Relaxed structures: amorphous Si58Al36P6 oxide

A learned potential made each cell by melting and quenching, and DFT then relaxed it at 0 K.

A cell of the glass, with its volume free (Al12O63P2Si20), relaxed in r2SCAN+rVV10:
97
Lattice="11.0295 0 0 0 11.0295 0 0 0 11.0295" pbc="T T T"
O 6.475 1.916 0.139
O 10.789 4.413 0.151
Si 0.672 3.126 0.398
O 9.092 8.879 0.604
Al 4.896 1.539 0.673
O 7.575 6.953 1.042
O 5.212 5.415 1.079
Si 5.673 9.841 1.15
P 3.258 8.193 1.385
O 4.779 8.462 1.409
O 4.533 2.986 1.626
O 4.643 0.066 1.724
O 0.96 3.137 2.006
Al 8.064 8.342 2.025
P 5.242 4.259 2.05
O 3.095 6.822 2.081
O 6.936 9.666 2.07
O 2.552 9.295 2.157
O 6.728 3.978 2.428
O 9.417 3.224 2.622
Al 3.362 10.572 3.089
Si 10.936 3.475 3.179
Si 7.943 3.251 3.301
O 4.448 4.763 3.289
Si 3.667 6.197 3.496
O 8.614 7.904 3.566
O 7.441 1.763 3.664
O 2.188 0.618 3.759
O 0.015 4.96 3.802
O 4.72 7.188 4.163
O 2.335 5.949 4.312
O 4.208 9.776 4.329
O 0.331 2.468 4.415
O 0 7.52 4.407
O 8.142 4.131 4.626
Si 0.77 6.131 4.651
Si 1.651 1.599 4.882
Si 9.442 7.669 4.898
Si 4.489 8.451 5.174
Si 7.416 1.384 5.269
O 2.881 2.529 5.39
O 7.075 10.852 5.491
O 9.103 6.255 5.676
O 8.896 1.586 5.848
O 6.295 2.3 5.948
Si 8.666 4.768 6.007
O 9.182 8.744 6.034
O 5.815 8.703 6.053
O 3.326 7.968 6.193
O 0.844 1.062 6.292
O 0.75 5.955 6.256
O 10.141 3.956 6.522
Al 10.297 2.073 6.63
Si 6.351 10.083 6.693
Si 3.188 3.253 6.817
O 4.483 4.185 6.839
Al 6.126 3.582 7.085
O 7.542 4.58 7.113
O 2.341 10.097 7.116
O 1.714 3.785 7.289
Si 0.438 4.77 7.254
O 5.339 11.027 7.518
Si 2.995 8.663 7.639
Al 9.158 9.319 7.632
O 10.623 10.27 7.645
Si 1.043 10.929 7.598
O 7.313 9.544 7.945
O 3.468 2.12 7.984
O 10.351 1.935 8.33
O 1.823 7.953 8.462
O 4.362 8.741 8.503
Al 4.942 1.263 8.576
O 6.163 2.562 8.635
O 0.026 5.175 8.701
O 1.46 0.611 8.962
Al 5.931 8.9 9.208
O 9.311 8.624 9.27
Al 2.521 1.799 9.52
Si 9.775 1.622 9.791
O 6.658 7.412 9.831
O 8.561 2.672 9.9
O 9.265 0.087 10.046
Si 7.002 2.954 10.059
O 8.998 5.998 10.058
Al 1.314 8.144 10.094
O 4.081 1.199 10.169
Si 10.541 5.637 10.172
O 6.675 4.486 10.251
Si 9.911 9.687 10.444
Al 8.398 7.554 10.466
O 2.037 3.048 10.586
O 0.452 9.594 10.557
O 5.891 10 10.597
O 0.367 6.864 10.697
O 10.808 1.838 11.021
Al 6.509 6.009 11.017
O 2.822 8.088 10.999

A cell of the glass, with its volume free (Al14O66P2Si20), relaxed in r2SCAN+rVV10:
102
Lattice="11.3385 0 0 0 11.3385 0 0 0 11.3385" pbc="T T T"
Si 0.159 6.277 0.318
O 2.305 3.91 0.426
O 10.087 5.575 0.448
O 0.05 7.851 0.407
O 0.848 10.437 0.815
Si 5.492 10.542 0.93
O 6.45 0.473 0.968
O 9.097 0.542 1.089
Al 8.537 5.991 1.075
O 3.882 10.878 1.177
O 6.013 9.211 1.582
O 1.103 5.866 1.7
Si 2.35 4.683 1.807
O 8.273 7.63 1.767
Si 7.763 0.845 1.9
O 3.722 5.564 2.047
O 7.578 2.428 2.169
Si 0.553 9.883 2.286
O 8.069 4.983 2.363
O 10.264 9.542 2.423
O 1.407 8.556 2.647
Al 6.697 8.191 2.826
Si 9.4 8.255 2.827
Si 7.297 3.759 2.972
Al 0.725 7.047 3.028
O 5.712 4.114 3.107
O 2.073 3.974 3.202
Si 4.85 5.489 3.199
O 7.556 0.042 3.253
O 5.773 6.787 3.259
O 10.357 7.058 3.287
O 0.879 10.94 3.472
O 8.201 8.728 3.86
O 5.927 9.288 4.371
O 7.839 3.447 4.544
O 1.545 6.469 4.512
Al 7.505 10.256 4.51
Al 2.233 4.759 4.732
O 4.051 5.369 4.713
O 3.41 8.248 4.917
Si 0.856 10.583 5.04
Si 4.802 8.853 5.446
O 0.944 8.97 5.372
Si 1.972 7.738 5.533
O 10.8 11.07 5.641
O 2.166 11.327 5.667
O 6.716 5.273 5.795
O 1.46 3.894 5.943
P 7.614 4.068 5.916
O 8.139 10.924 5.927
Al 5.082 5.828 6.129
O 4.514 10.175 6.33
O 8.99 4.544 6.439
O 5.349 7.61 6.443
Si 9.556 11.001 6.676
O 7.042 2.989 6.848
Si 3.205 10.991 6.838
O 2.065 7.13 7.002
O 9.676 1.112 7.444
O 4.515 4.938 7.439
Al 1.106 3.528 7.545
O 3.738 0.943 7.641
O 9.674 9.742 7.649
O 10.86 6.089 7.702
Si 9.789 4.951 7.827
O 2.404 10.047 7.883
O 10.622 3.515 8.158
Al 5.624 8.075 8.22
O 1.456 2.009 8.3
Al 1.094 6.463 8.404
O 6.574 9.469 8.388
Si 6.921 2.591 8.496
O 1.803 4.797 8.498
O 6.294 1.153 8.691
Si 9.855 2.06 8.717
Si 2.93 1.708 8.829
O 6.57 6.693 8.764
O 4.018 8.139 8.835
Si 4.638 4.422 8.947
O 8.637 5.354 8.891
Si 2.62 8.853 8.934
O 8.414 2.709 9.064
O 3.627 3.113 9.223
O 6.114 3.798 9.184
O 1.198 8.116 9.222
Al 9.089 9.419 9.22
Al 6.541 10.902 9.325
P 7.835 6.499 9.588
O 8.706 7.743 9.601
O 10.443 1.398 10.018
O 4.021 5.406 10.039
O 8.172 10.782 9.993
O 2.974 0.831 10.198
Al 2.416 4.694 10.202
O 10.456 9.935 10.261
O 1.044 5.861 10.39
O 2.547 9.616 10.45
O 5.135 10.523 10.547
Al 9.661 0.089 10.877
Al 0.611 9.23 10.856
Si 3.474 10.87 10.947
O 7.492 6.032 10.981

A cell of the glass, with its volume free (Al12O65P2Si21), relaxed in r2SCAN+rVV10:
100
Lattice="11.4874 0 0 0 11.4874 0 0 0 11.4874" pbc="T T T"
Al 10.694 7.636 0.012
O 3.723 4.251 0.12
O 0.348 8.96 0.117
Si 3.561 8.73 0.203
Si 11.46 10.491 0.294
O 5.189 8.597 0.402
Al 2.151 3.458 0.59
Al 3.214 5.922 0.602
O 10.91 6.064 0.578
O 7.739 9.252 0.752
O 10.024 10.608 1.056
O 5.965 4.386 1.196
O 1.172 11.113 1.25
O 1.896 5.049 1.402
O 1.77 2.007 1.493
Si 8.956 9.594 1.731
Al 0.208 5.285 1.84
O 3.138 8.898 1.804
O 4.334 6.493 1.987
O 9.81 8.15 1.967
P 1.507 0.721 2.252
Al 5.508 5.247 2.623
Si 3.902 7.916 2.796
O 2.846 0.282 2.954
O 0.017 3.964 2.95
O 8.461 10.159 3.133
O 0.41 0.754 3.31
O 0.16 6.493 3.289
Si 10.17 7.241 3.347
O 9.231 5.928 3.442
O 5.172 8.436 3.616
O 3.302 2.665 3.662
O 6.785 5.333 3.685
O 2.8 7.39 3.89
O 4.268 5.111 4.168
O 7.985 0.956 4.313
Si 3.287 1.114 4.346
Al 0.257 4.911 4.339
Si 8.192 5.09 4.371
O 8.651 3.523 4.47
Si 8.012 10.84 4.534
O 10.075 8.137 4.632
Si 3.384 3.796 4.775
O 2.068 4.908 4.861
Si 3.153 6.199 4.873
O 6.524 10.292 4.871
Al 0.506 0.467 5.082
O 4.647 0.824 5.088
Si 5.735 8.921 5.082
Si 7.891 2.296 5.21
O 2.086 1.045 5.384
O 6.452 2.763 5.637
O 6.719 7.756 5.588
O 0.428 10.321 5.714
O 9.002 10.444 5.734
O 10.965 1.612 5.937
O 11.096 4.93 5.891
O 8.196 5.644 5.889
Al 9.738 8.935 6.097
O 4.506 9.074 6.12
O 3.837 3.299 6.177
Al 5.066 2.022 6.338
O 3.524 6.644 6.336
O 8.613 1.837 6.665
Si 7.499 6.854 6.697
P 10.064 1.884 7.122
Si 3.666 8.1 7.135
Si 0.844 9.614 7.109
O 8.731 7.858 7.196
O 2.159 8.699 7.152
O 10.993 8.68 7.393
Si 11.125 4.687 7.47
O 10.272 3.265 7.741
O 6.623 6.338 7.899
O 5.175 1.635 8.018
O 1.107 4.292 8.033
O 10.296 0.827 8.233
O 10.484 5.889 8.263
O 0.963 10.703 8.285
Al 9.996 7.518 8.471
O 4.35 7.851 8.536
O 1.187 1.732 8.762
O 3.327 3.328 8.94
Si 0.259 0.458 9.01
Si 1.722 3.241 9.105
Al 5.761 7.03 9.243
Si 4.583 2.365 9.311
O 6.826 8.235 9.911
O 5.703 3.229 10.148
O 9.832 7.976 10.08
O 3.992 1.281 10.371
O 11.402 0.017 10.511
O 5.355 5.858 10.502
Al 4.494 11.181 10.548
O 1.27 3.507 10.618
O 6.109 10.705 10.701
O 3.253 10.05 10.837
Si 6.534 9.193 11.14
Si 5.348 4.411 11.185
O 2.896 7.346 11.214

A cell of the glass, with its volume free (Al13O67P3Si20), relaxed in r2SCAN+rVV10:
103
Lattice="11.0132 0 0 0 11.0132 0 0 0 11.0132" pbc="T T T"
Al 10.774 3.812 0.136
O 3.5 7.719 0.123
O 9.886 0.343 0.24
O 3.609 0.539 0.454
O 9.49 2.915 0.804
Al 2.381 3.406 0.785
O 7.771 9.261 0.861
Si 9.52 1.438 1.411
O 3.731 4.429 1.368
O 0.902 4.229 1.483
O 1.379 6.796 1.513
O 6.178 3.22 1.711
O 7.891 1.335 1.97
O 2.404 2.143 2.115
Al 3.682 0.867 2.168
Si 5.094 4.413 2.161
O 5.984 5.775 2.19
Si 0.985 5.582 2.401
Si 7.887 8.78 2.372
O 5.422 1.045 2.559
O 10.643 1.204 2.563
P 6.637 1.991 2.581
O 9.099 7.786 2.577
O 6.41 8.27 2.881
Al 1.218 1.423 3.245
O 10.633 5.694 3.259
Si 5.642 6.917 3.32
O 8.322 10.107 3.379
O 4.001 6.801 3.517
O 2.674 0.218 3.621
O 4.534 4.187 3.695
O 1.942 5.197 3.757
O 6.954 2.526 3.959
Al 9.8 7.139 4.02
Si 3.543 5.394 4.213
O 0.945 2.112 4.837
O 6.032 6.474 4.824
O 1.743 9.067 4.757
O 4.446 9.68 4.878
P 8.626 9.943 4.89
Al 0.263 5.181 4.978
O 9.856 9.009 5.009
Si 2.876 10.181 4.988
O 8.53 6.821 5.084
O 9.817 4.257 5.206
O 0.159 6.906 5.306
O 7.283 9.401 5.441
O 5.958 0.651 5.508
O 9.025 0.174 5.651
Al 6.562 2.247 5.682
O 3.646 5.227 5.812
Al 0.488 8.529 5.804
Si 5.75 10.128 5.781
Si 7.251 6.409 5.873
O 2.989 2.636 6.122
P 1.446 2.773 6.115
O 1.182 4.263 6.155
O 8.248 2.541 6.413
Si 8.868 4.073 6.448
O 7.48 4.905 6.424
O 5.452 3.268 6.496
O 2.572 10.778 6.466
Si 3.999 3.859 6.644
Al 8.734 1.023 7.193
O 6.913 7.258 7.186
O 5.533 9.506 7.242
O 0.792 2.136 7.335
O 0.678 8.948 7.52
O 7.177 0.694 7.818
O 9.625 4.374 7.851
Si 6.205 8.317 8.137
O 3.556 4.164 8.153
Al 2.184 10.413 8.161
O 9.999 6.976 8.284
O 9.68 0.953 8.636
O 2.776 1.139 8.827
Si 10.929 8.195 8.829
Al 1.13 1.775 9.03
Si 9.527 5.573 8.976
O 5.007 7.654 8.983
O 7.279 8.928 9.198
O 3.242 9.555 9.175
O 0.794 0.029 9.327
Si 6.801 1.282 9.257
O 5.21 1.221 9.358
O 7.296 2.797 9.488
O 7.994 5.655 9.473
O 9.928 9.328 9.474
Al 6.865 4.425 9.639
Si 3.778 4.432 9.72
Si 10.214 10.889 9.736
O 1.011 7.69 9.833
O 5.282 4.87 10.004
Si 3.813 1.292 10.071
Si 4.201 8.623 10.051
O 10.466 5.187 10.21
O 2.501 5.203 10.32
O 7.335 0.266 10.406
O 1.002 2.746 10.47
O 3.575 2.909 10.459
Si 6.927 9.717 10.578
O 5.351 9.515 10.822
Al 2.046 6.843 10.915
